Relaxed structures: amorphous Co68B22Mo10

A learned potential made each cell by melting and quenching, and DFT then relaxed it at 0 K.

A cell of the glass, with its volume free (22 B, 68 Co and 10 Mo atoms), relaxed in r2SCAN:
100
Lattice="10.0449 0 0 0 10.0449 0 0 0 10.0449" pbc="T T T"
Co 3.062 8.717 0.148
Co 7.073 6.202 0.211
Co 9.257 9.055 0.224
B 4.779 2.262 0.267
Co 6.902 2.126 0.537
B 3.018 4.79 0.585
Mo 9.61 6.517 0.59
B 1.115 8.481 0.59
Co 8.425 4.168 0.849
Mo 5.471 4.288 0.842
Co 5.557 8.141 0.764
Co 9.212 1.616 1.057
Co 2.025 6.669 1.149
Co 7.083 9.933 1.209
Co 1.005 4.432 1.384
Co 1.31 0.369 1.61
Mo 2.928 2.727 1.727
Co 3.929 0.039 1.802
Co 7.876 7.793 1.979
B 9.045 9.849 1.991
B 2.23 8.595 2.151
Co 5.317 1.75 2.253
B 7.48 3.124 2.271
Co 4.027 7.616 2.255
Co 0.252 8.185 2.414
Co 6.028 6.386 2.631
Mo 3.708 5.188 2.659
Co 7.944 5.12 2.921
Co 9.529 3.092 2.958
Co 0.012 5.947 2.982
B 9.814 0.95 3.072
Co 7.59 1.219 3.083
Co 5.935 8.992 3.249
B 3.421 1.27 3.41
Co 5.895 3.752 3.387
Co 1.584 4.316 3.633
Co 2.159 7.076 3.639
Co 1.443 1.889 3.755
Co 8.745 9.226 3.825
Co 3.454 9.238 3.895
Co 7.755 7.251 4.249
Co 1.151 9.57 4.212
Co 3.625 3.129 4.267
B 5.088 5.088 4.501
Co 7.777 3.025 4.602
Co 4.751 7.153 4.576
Mo 5.359 1.387 4.743
B 1.154 5.85 4.87
Co 9.505 4.727 5.005
Co 0.047 7.543 5.005
Co 9.165 1.072 5.059
Co 6.997 5.277 5.159
Co 6.981 9.765 5.228
Co 2.894 0.97 5.507
Mo 3.227 5.32 5.63
Co 1.595 3.373 5.742
Co 4.771 9.208 5.777
B 0.91 1.498 5.861
B 9.685 2.832 5.867
Co 5.475 3.556 5.978
Mo 2.414 7.847 6.002
B 5.352 5.758 6.165
Co 6.636 7.551 6.271
Co 8.7 8.978 6.396
B 3.531 3.017 6.53
Co 8.683 6.406 6.508
Co 0.881 9.668 6.648
Co 0.893 5.686 6.832
Co 7.083 1.437 6.857
Mo 7.936 3.796 6.92
Co 4.617 1.436 7.27
Co 4.515 7.203 7.359
Co 9.557 1.324 7.507
B 2.345 4.087 7.502
Co 2.083 1.833 7.654
Co 0.334 3.57 7.743
Co 6.085 9.335 7.695
Co 4.312 4.788 7.821
B 2.717 6.263 7.755
Mo 3.226 9.525 7.807
Co 6.538 5.694 7.857
B 9.46 9.404 8.247
Co 8.194 7.722 8.387
Co 5.948 2.945 8.509
Mo 0.826 7.578 8.515
Co 8.945 5.34 8.621
Co 7.755 0.391 8.943
B 6.156 7.466 8.852
Co 8.547 2.7 9.036
B 4.682 8.382 9.019
Co 1.098 0.069 9.138
Co 3.405 3.322 9.226
Co 1.688 5.135 9.158
B 7.203 4.35 9.284
Co 5.274 0.346 9.694
B 10.027 4.1 9.74
Co 4.039 6.377 9.74
Co 3.065 1.102 9.817
Co 1.052 2.421 9.865
B 7.388 8.293 10.041

A cell of the glass, with its volume free (22 B, 68 Co and 10 Mo atoms), relaxed in r2SCAN:
100
Lattice="10.0346 0 0 0 10.0346 0 0 0 10.0346" pbc="T T T"
Mo 2.702 1.934 0.449
B 9.746 5.025 0.569
Co 4.081 9.122 0.668
Co 6.465 2.128 0.807
Co 0.579 6.931 0.768
Co 1.62 9.073 0.797
Co 0.087 2.778 0.871
Mo 2.006 4.542 0.906
Co 6.501 9.739 0.941
B 6.148 3.953 1.065
Co 9.185 9.267 1.146
Co 4.496 5.352 1.209
B 4.778 1.075 1.305
Co 3.063 7.089 1.349
Co 8.206 3.975 1.458
Co 8.365 6.496 1.453
Co 5.892 7.312 1.508
Co 8.274 1.279 1.878
Co 0.81 0.813 1.96
Co 4.518 3.11 2.2
Co 6.414 5.157 2.57
Co 3.339 0.976 2.73
B 6.98 2.954 2.713
Co 0.095 5.188 2.728
B 1.592 6.723 2.67
Co 7.587 8.498 2.677
Co 1.629 2.957 2.81
Co 5.005 9.096 2.841
Co 6.006 1.14 2.932
Co 0.06 7.918 2.979
Co 2.474 8.896 3.018
Co 2.74 5.178 3.125
Co 9.462 2.704 3.224
B 4.607 4.721 3.479
Co 4.578 6.783 3.514
Co 9.323 0.128 3.625
B 1.514 0.979 3.782
Co 8.171 6.365 3.767
Co 7.989 4.132 4.231
Co 5.744 3.31 4.347
Co 7.638 1.705 4.522
Mo 3.202 2.856 4.521
B 6.156 5.355 4.485
B 0.095 6.62 4.604
Co 6.834 9.461 4.615
Co 2.023 7.321 4.675
Co 1.363 4.946 5.04
Co 8.768 8.205 5.024
Co 4.439 8.812 5.039
Co 5.132 1.103 5.06
Co 2.842 0.484 5.179
Co 0.422 1.854 5.243
B 9.778 3.837 5.159
Co 0.828 9.398 5.227
B 3.777 7.017 5.429
Co 6.459 7.126 5.372
Co 4.299 5.113 5.452
B 8.69 0.314 5.566
B 6.312 2.438 6.112
Mo 8.801 5.652 6.224
Co 6.451 4.557 6.334
B 2.64 3.883 6.375
B 5.971 9.008 6.425
Mo 8.442 2.821 6.677
Co 4.467 2.973 6.708
Co 7.041 0.651 6.806
Co 2.718 8.686 6.797
Mo 0.488 7.43 6.886
Co 4.815 7.41 7.045
Co 4.463 0.359 7.125
Co 0.682 3.841 7.093
Mo 2.627 6.032 7.108
Co 9.667 0.37 7.24
Mo 1.969 1.612 7.248
Co 8.058 8.486 7.235
Co 6.803 6.652 7.838
B 7.624 4.777 7.991
Co 4.898 5.107 8.046
B 1.221 9.423 7.998
B 9.878 2.15 8.211
B 3.887 2.023 8.399
Mo 6.471 2.893 8.418
Co 2.8 3.789 8.411
B 4.038 8.652 8.449
Co 6.042 9.022 8.485
Co 2.86 0.086 8.902
Co 1.016 5.464 8.89
Co 8.926 6.265 8.903
Co 2.271 7.67 9.048
Co 9.733 8.552 9.044
Mo 8.012 0.847 9.146
B 1.078 3.077 9.077
Co 8.995 3.792 9.079
Co 5.149 0.917 9.392
B 3.204 5.677 9.382
Co 0.576 0.787 9.509
Co 4.782 7.038 9.46
Co 4.593 3.531 9.824
Co 6.735 5.403 9.899
Co 7.545 7.941 9.85

A cell of the glass, with its volume free (22 B, 68 Co and 10 Mo atoms), relaxed in r2SCAN:
100
Lattice="10.0336 0 0 0 10.0336 0 0 0 10.0336" pbc="T T T"
Mo 9.575 4.18 0.039
Co 3.679 6.94 0.26
Co 1.925 8.849 0.341
Co 8.236 8.234 0.494
Co 3.21 0.861 0.653
Co 5.576 2.951 0.792
B 9.075 2.121 1.031
Co 9.785 0.075 1.083
B 1.529 3.99 1.233
Co 3.382 3.063 1.299
Co 1.12 1.877 1.407
Co 8.454 6.01 1.406
Mo 5.978 8.349 1.536
Co 7.168 0.968 1.592
Co 5.674 5.555 1.627
Co 3.117 5.26 1.727
Co 3.741 8.997 1.784
Co 0.731 5.704 1.94
Co 0.193 8.022 1.923
Mo 7.589 3.617 2.009
B 8.291 9.307 2.208
B 4.352 7.022 2.31
Co 4.952 0.94 2.495
Co 1.761 9.92 2.637
Co 0.208 3.412 2.783
B 7.275 5.663 2.93
Co 2.322 7.276 2.893
Co 8.909 1.442 2.989
Co 4.932 3.515 3.033
Co 8.214 7.538 3.196
Co 2.695 2.35 3.35
Co 6.826 9.475 3.574
Co 4.1 5.607 3.801
Co 6.081 6.95 3.811
Co 9.672 9.538 3.761
B 3.362 0.45 3.895
Co 8.994 5.16 3.88
Co 6.71 1.922 4.025
B 8.414 3.099 4.054
Mo 1.736 4.774 4.133
Mo 4.224 8.396 4.202
B 4.469 2.005 4.312
Mo 0.329 7.222 4.333
Co 6.57 4.52 4.426
Co 0.924 1.373 4.481
Co 1.897 9.165 4.947
Co 5.093 0.364 5.207
B 7.041 0.243 5.278
Co 9.964 3.312 5.334
Co 3.733 3.748 5.256
Co 8.415 8.804 5.534
Co 8.687 1.271 5.615
B 7.574 3.082 5.68
Co 7.821 6.492 5.654
Co 2.664 6.942 5.653
Co 2.974 1.299 5.762
Co 5.074 5.963 5.846
B 1.869 3.141 5.929
Co 6.108 8.265 5.922
B 8.588 4.625 5.973
Co 0.398 5.539 5.953
B 0.124 9.751 5.951
Co 5.576 2.604 6.055
Co 0.331 7.778 6.798
Co 3.778 8.879 6.761
Co 0.804 1.494 6.937
Co 6.752 4.582 6.899
B 1.645 9.382 6.962
Co 2.73 5.134 7.076
B 4.708 4.34 7.232
B 6.467 6.609 7.329
Mo 6.82 0.387 7.392
Co 3.214 2.857 7.534
Co 8.553 2.93 7.524
Co 4.491 0.875 7.608
B 9.006 0.85 7.647
Co 0.754 3.82 7.722
Co 8.907 5.533 7.83
B 0.983 6.012 7.779
Mo 8.092 8.079 7.901
B 5.715 8.274 7.88
Co 4.383 6.594 7.98
Co 5.663 2.832 8.329
Co 2.312 7.716 8.258
Co 2.425 0.481 8.528
Co 0.314 9.474 8.621
Co 0.01 1.783 9.211
Co 4.329 8.941 9.277
B 6.482 9.078 9.329
Co 8.178 0.225 9.438
B 4.046 2.238 9.36
Co 4.199 4.524 9.406
Mo 6.833 4.734 9.369
Co 2.027 2.875 9.488
Co 1.946 5.315 9.512
B 8.237 6.407 9.521
Co 6.274 7.06 9.497
Co 7.617 2.386 9.612
Mo 0.257 7.061 9.616
Co 5.601 0.833 9.86

A cell of the glass, with its volume free (22 B, 68 Co and 10 Mo atoms), relaxed in r2SCAN:
100
Lattice="10.0275 0 0 0 10.0275 0 0 0 10.0275" pbc="T T T"
Co 4.729 4.137 0.073
Co 0.808 9.267 0.068
B 8.492 1.579 0.254
Co 6.824 2.667 0.298
Mo 7.29 5.35 0.536
Co 2.583 5.071 0.697
B 4.963 5.965 0.839
Co 9.238 7.521 0.896
Co 5.521 7.976 0.909
Co 2.42 0.993 1.065
Co 0.046 5.44 1.129
Co 8.442 9.729 1.148
Co 8.954 3.271 1.243
B 3.075 3.135 1.261
Co 3.051 8.764 1.299
B 4.755 9.948 1.272
Co 4.719 1.975 1.382
Co 0.163 1.099 1.759
Co 1.364 7.332 1.902
Co 1.145 3.549 1.968
B 0.119 9.071 2.068
Co 3.642 6.602 2.258
Co 7.43 7.992 2.44
Mo 6.572 0.556 2.572
Mo 6.683 3.533 2.554
Co 4.164 4.261 2.566
B 2.023 5.339 2.62
Co 8.364 5.712 2.74
Co 5.913 5.946 2.678
B 8.553 1.874 2.868
Co 3.996 0.077 3.158
B 0.353 5.41 3.223
Mo 2.618 2.078 3.265
B 3.019 8.121 3.316
B 0.441 2.15 3.392
Co 1.606 9.564 3.354
Co 5.227 8.244 3.468
Co 9.108 3.662 3.636
Co 9.621 7.612 3.572
Co 9.132 10.025 3.726
Co 4.955 2.282 3.884
Co 1.817 6.615 4.208
B 3.651 3.841 4.405
B 9.302 1.888 4.616
B 7.634 4.475 4.622
Co 4.262 6.393 4.602
Co 7.071 9.321 4.693
Mo 7.191 2.059 4.827
Mo 1.31 3.933 4.757
Mo 7.058 6.664 4.761
B 2.863 0.478 4.94
Co 5.569 4.434 4.985
Co 9.432 5.665 5.071
Co 1.04 1.341 5.244
Co 3.171 8.537 5.31
Co 4.892 0.358 5.519
Co 0.927 9.057 5.637
Co 3.188 2.38 5.662
Co 8.866 8.198 5.746
Co 5.454 8.122 5.975
Co 3.113 4.853 6.061
Co 8.915 0.577 6.209
Co 9.185 3.102 6.193
Co 5.35 2.487 6.432
B 5.608 6.096 6.452
Mo 1.391 6.756 6.619
Mo 7.486 4.77 6.884
B 9.091 6.475 6.887
Co 6.998 9.64 7.055
Co 3.839 6.914 7.235
B 4.051 9.102 7.178
Co 1.425 2.783 7.312
Co 0.272 4.804 7.294
Co 3.197 0.925 7.412
Co 7.29 7.277 7.363
B 3.46 3.175 7.512
Co 0.805 0.382 7.6
Co 4.974 4.51 7.559
B 5.218 0.417 7.731
Co 7.258 1.952 7.734
B 9.443 1.908 7.762
Co 9.705 8.202 8.056
Co 2.241 8.637 8.064
Co 2.669 5.051 8.363
Co 5.446 8.384 8.425
Co 4.999 2.225 8.728
Co 8.754 0.182 8.77
Co 8.621 3.529 8.841
B 6.456 3.886 8.822
Co 9.031 6.02 8.926
Co 5.765 6.157 8.894
B 2.094 0.618 9.122
Co 2.775 2.68 9.371
Co 1.23 6.846 9.442
Co 3.944 9.894 9.45
Co 0.757 4.143 9.46
Co 7.55 8.052 9.532
Co 0.414 1.826 9.561
Co 3.596 7.08 9.653
Mo 6.423 0.322 9.783
